Relaxed surfaces of RuAsSb (P212121)

Miller indices refer to the conventional cell with roughly a = 5.7 Å, b = 6.4 Å, c = 6.2 Å. A slab's termination, or an adsorbate's site, needn't be the most stable one. Unless it was free, the lattice is the bulk crystal's, which may come from another functional.

A (102) slab with CO added as an adsorbate (As12CORu12Sb12), relaxed in RPBE with the first 20 atoms held:
38
Lattice="6.5367 0 0 0 13.189 0 0 0 20.9899" pbc="T T F"
Sb 5.57 4.516 6.021
As 4.237 1.043 6.071
Sb 4.185 7.844 6.11
As 5.613 10.999 6.141
Ru 0.02 8.771 6.625
Ru 3.442 11.96 6.633
Ru 6.344 2.083 6.651
Sb 2.365 2.98 6.744
Ru 3.24 5.471 6.667
As 0.878 6.446 6.837
Sb 0.941 12.909 6.822
As 2.347 9.749 6.932
As 5.605 2.86 8.784
As 4.208 6.15 8.759
Sb 5.624 9.633 8.868
Sb 4.201 12.909 8.898
Ru 3.354 3.815 9.191
Ru 6.455 7.122 9.184
Ru 0.086 0.625 9.299
Ru 3.187 10.506 9.306
Sb 0.934 4.711 9.571
Sb 2.348 7.999 9.627
As 2.343 1.575 9.705
As 0.931 11.475 9.728
As 5.677 7.911 11.55
Sb 4.239 4.717 11.65
As 4.169 11.252 11.641
Sb 5.619 1.465 11.757
Ru 3.081 2.378 11.839
Ru 0.181 5.68 11.835
Ru 6.521 12.176 11.825
Ru 3.352 8.937 12.03
As 2.35 6.609 12.235
As 0.96 3.405 12.394
Sb 0.88 9.828 12.406
Sb 2.306 13.146 12.466
C 3.78 9.051 13.86
O 4.04 9.119 14.993
